Relaxed structures: Fm-3m SrS(100) on P-3m1 Ba5Ta4O15(0001)

5 cells of SrS(100) on 3 of Ba5Ta4O15(0001), with [001] along [11-20]; the film is strained by −0.3% and −4.1% in the plane and +0.9% along its normal. The learned potential PET-MAD placed the film on the substrate, for up to three pairs of terminations. DFT then relaxed up to 6 Å on each side of the interface, with the rest of the substrate held and the rest of the film rigid, and the same atoms of each slab alone.

The interface (30 Ba, 90 O, 30 S, 30 Sr and 24 Ta atoms), relaxed in r2SCAN+rVV10:
204
Lattice="5.779 0 0 -2.8895 15.0143 0 0 0 53.76" pbc="T T F"
Ba 0.001 3.341 7.167
Ba 2.891 8.345 7.167
Ba 0.001 13.35 7.167
O 1.406 0.821 7.479
O 4.361 0.809 7.483
O 2.891 3.374 7.485
O 1.471 5.813 7.483
O 4.295 5.826 7.479
O 0.001 8.378 7.485
O -1.418 10.818 7.483
O 1.406 10.831 7.479
O 2.891 13.383 7.485
Ta 5.777 0.002 8.329
Ta 2.888 5.006 8.329
Ta -0.002 10.011 8.329
Ba 2.888 1.669 9.496
Ba -0.002 6.674 9.496
Ba 2.888 11.678 9.496
O -0.001 1.703 9.799
O 1.416 4.152 9.799
O 4.365 4.154 9.797
O 2.888 6.708 9.799
O -1.474 9.156 9.799
O 1.476 9.159 9.797
O -0.001 11.712 9.799
O -1.414 14.163 9.797
O 1.416 14.161 9.799
Ta 0 3.337 10.843
Ta 2.889 8.342 10.843
Ta 0 13.347 10.843
Ba 0 0 12.067
O 2.889 0 12.067
O 1.445 2.502 12.067
O 4.334 2.502 12.067
O 0 5.005 12.067
Ba 2.889 5.005 12.067
O -1.445 7.507 12.067
O 1.445 7.507 12.067
Ba 0 10.009 12.067
O 2.889 10.009 12.067
O -1.445 12.512 12.067
O 1.445 12.512 12.067
Ta 2.889 1.668 13.291
Ta 0 6.673 13.291
Ta 2.889 11.678 13.291
O 1.459 0.842 14.32
O 4.32 0.842 14.32
O 2.889 3.32 14.32
O 1.431 5.847 14.32
O 4.348 5.847 14.32
O 0 8.325 14.32
O -1.459 10.852 14.32
O 1.459 10.852 14.32
O 2.889 13.33 14.32
Ba 0 3.337 14.565
Ba 2.889 8.341 14.565
Ba 0 13.346 14.565
Ta 0 0 15.768
Ta 2.889 5.005 15.768
Ta 0 10.009 15.768
O 0 1.644 16.625
O 1.466 4.183 16.625
O 4.313 4.183 16.625
O 2.889 6.649 16.625
O -1.424 9.187 16.625
O 1.424 9.187 16.625
O 0 11.654 16.625
O -1.466 14.192 16.625
O 1.466 14.192 16.625
Ba 2.889 1.668 17.154
Ba 0 6.673 17.154
Ba 2.889 11.678 17.154
Ba 0 3.337 18.763
Ba 2.889 8.341 18.763
Ba 0 13.346 18.763
O 1.424 0.822 19.292
O 4.355 0.822 19.292
O 2.89 3.361 19.292
O 1.466 5.827 19.292
O 4.313 5.827 19.292
O 0 8.365 19.292
O -1.424 10.832 19.292
O 1.424 10.832 19.292
O 2.889 13.37 19.292
Ta 0 0 20.148
Ta 2.889 5.005 20.148
Ta 0 10.009 20.148
Ba 2.889 1.668 21.352
Ba 0 6.673 21.352
Ba 2.889 11.678 21.352
O 0 1.685 21.597
O 1.431 4.162 21.597
O 4.348 4.162 21.597
O 2.89 6.689 21.597
O -1.459 9.167 21.597
O 1.459 9.167 21.597
O 0 11.694 21.597
O -1.431 14.172 21.597
O 1.431 14.172 21.597
Ta 0 3.337 22.626
Ta 2.889 8.341 22.626
Ta 0 13.346 22.626
Ba 0 0 23.85
O 2.889 0 23.85
O 1.445 2.502 23.85
O 4.334 2.502 23.85
O 0 5.005 23.85
Ba 2.889 5.005 23.85
O -1.445 7.507 23.85
O 1.445 7.507 23.85
Ba 0 10.009 23.85
O 2.889 10.009 23.85
O -1.445 12.512 23.85
O 1.445 12.512 23.85
Ta 2.903 1.663 25.07
Ta -0.005 6.673 25.061
Ta 2.887 11.683 25.062
O 4.327 5.87 26.045
O 4.342 0.869 26.09
O 2.87 3.303 26.108
O 0.028 8.313 26.107
O -1.453 10.883 26.082
O 1.478 10.862 26.143
O 2.864 13.318 26.118
O 1.508 0.82 26.164
O 1.393 5.849 26.167
Ba 0.054 3.311 26.392
Ba 2.879 8.334 26.376
Ba -0.033 13.346 26.413
Ta 2.955 5.026 27.571
Ta -0.026 10.019 27.575
Ta 2.86 14.982 27.611
O 4.435 4.226 28.256
O -1.471 9.189 28.285
O 3.036 6.643 28.43
O 1.335 14.325 28.396
O 0.02 1.589 28.481
O 1.345 9.218 28.536
O -0.08 11.634 28.488
O -1.632 14.032 28.542
O 1.631 4.194 28.595
Ba 2.902 1.744 28.678
Ba 0.128 6.665 28.692
Ba 2.823 11.562 28.697
Sr -0.816 13.028 30.901
Sr 1.543 3.928 31.39
Sr 4.89 0.819 31.543
S 1.973 0.923 31.51
S 4.443 3.88 31.491
Sr 1.472 9.782 31.507
S -1.397 9.906 31.462
S 1.984 12.819 31.461
S 1.306 6.855 31.584
Sr 4.176 6.91 31.719
Sr 1.765 0.848 34.519
S 4.655 0.859 34.486
S 1.62 3.874 34.48
Sr 4.511 3.851 34.491
S 1.599 9.846 34.491
Sr -1.288 9.966 34.476
S -1.144 12.913 34.478
Sr 1.738 12.862 34.457
Sr 1.524 6.86 34.587
S 4.416 6.893 34.563
S 1.654 0.871 37.534
Sr 4.543 0.871 37.534
Sr 1.654 3.873 37.534
S 4.543 3.873 37.534
Sr -1.236 6.876 37.534
S 1.654 6.876 37.534
S -1.236 9.879 37.534
Sr 1.654 9.879 37.534
Sr -1.236 12.882 37.534
S 1.654 12.882 37.534
Sr 1.654 0.871 40.575
S 4.543 0.871 40.575
S 1.654 3.873 40.575
Sr 4.543 3.873 40.575
S -1.236 6.876 40.575
Sr 1.654 6.876 40.575
Sr -1.236 9.879 40.575
S 1.654 9.879 40.575
S -1.236 12.882 40.575
Sr 1.654 12.882 40.575
S 1.659 0.874 43.598
Sr 4.547 0.874 43.616
Sr 1.657 3.877 43.616
S 4.548 3.877 43.598
Sr -1.232 6.879 43.616
S 1.659 6.879 43.598
S -1.231 9.882 43.598
Sr 1.657 9.882 43.616
Sr -1.232 12.885 43.616
S 1.659 12.885 43.598
Sr 1.658 0.872 46.582
S 4.548 0.873 46.627
S 1.659 3.876 46.627
Sr 4.548 3.875 46.582
S -1.231 6.879 46.627
Sr 1.658 6.877 46.582
Sr -1.231 9.88 46.582
S 1.659 9.882 46.627
S -1.231 12.884 46.627
Sr 1.658 12.883 46.582

The strained slab of Fm-3m SrS(100) alone (30 S and 30 Sr atoms), relaxed in r2SCAN+rVV10:
60
Lattice="5.779 0 0 -2.8895 15.0143 0 0 0 28.8" pbc="T T F"
S 1.671 0.867 6.829
S 4.561 3.869 6.829
S 1.671 6.872 6.829
S -1.218 9.875 6.829
S 1.671 12.878 6.829
Sr 4.561 0.865 6.874
Sr 1.671 3.868 6.874
Sr -1.218 6.871 6.874
Sr 1.671 9.874 6.874
Sr -1.218 12.877 6.874
Sr 1.669 0.866 9.838
Sr 4.559 3.869 9.838
Sr 1.669 6.872 9.838
Sr -1.22 9.875 9.838
Sr 1.669 12.877 9.838
S 4.558 0.867 9.856
S 1.669 3.87 9.856
S -1.22 6.873 9.856
S 1.669 9.876 9.856
S -1.221 12.879 9.856
S 1.668 0.865 12.879
Sr 4.558 0.865 12.879
Sr 1.668 3.868 12.879
S 4.558 3.868 12.879
Sr -1.221 6.871 12.879
S 1.668 6.871 12.879
S -1.221 9.874 12.879
Sr 1.668 9.874 12.879
Sr -1.221 12.877 12.879
S 1.668 12.877 12.879
Sr 1.668 0.865 15.919
S 4.558 0.865 15.919
S 1.668 3.868 15.919
Sr 4.558 3.868 15.919
S -1.221 6.871 15.919
Sr 1.668 6.871 15.919
Sr -1.221 9.874 15.919
S 1.668 9.874 15.919
S -1.221 12.877 15.919
Sr 1.668 12.877 15.919
S 1.673 0.868 18.943
S 4.563 3.871 18.943
S 1.673 6.874 18.943
S -1.216 9.877 18.943
S 1.673 12.88 18.943
Sr 4.561 0.868 18.961
Sr 1.672 3.871 18.961
Sr -1.218 6.874 18.961
Sr 1.672 9.877 18.961
Sr -1.218 12.88 18.961
Sr 1.673 0.866 21.927
Sr 4.562 3.869 21.927
Sr 1.673 6.872 21.927
Sr -1.217 9.875 21.927
Sr 1.673 12.878 21.927
S 4.563 0.867 21.971
S 1.673 3.87 21.971
S -1.216 6.873 21.971
S 1.673 9.876 21.971
S -1.216 12.879 21.971
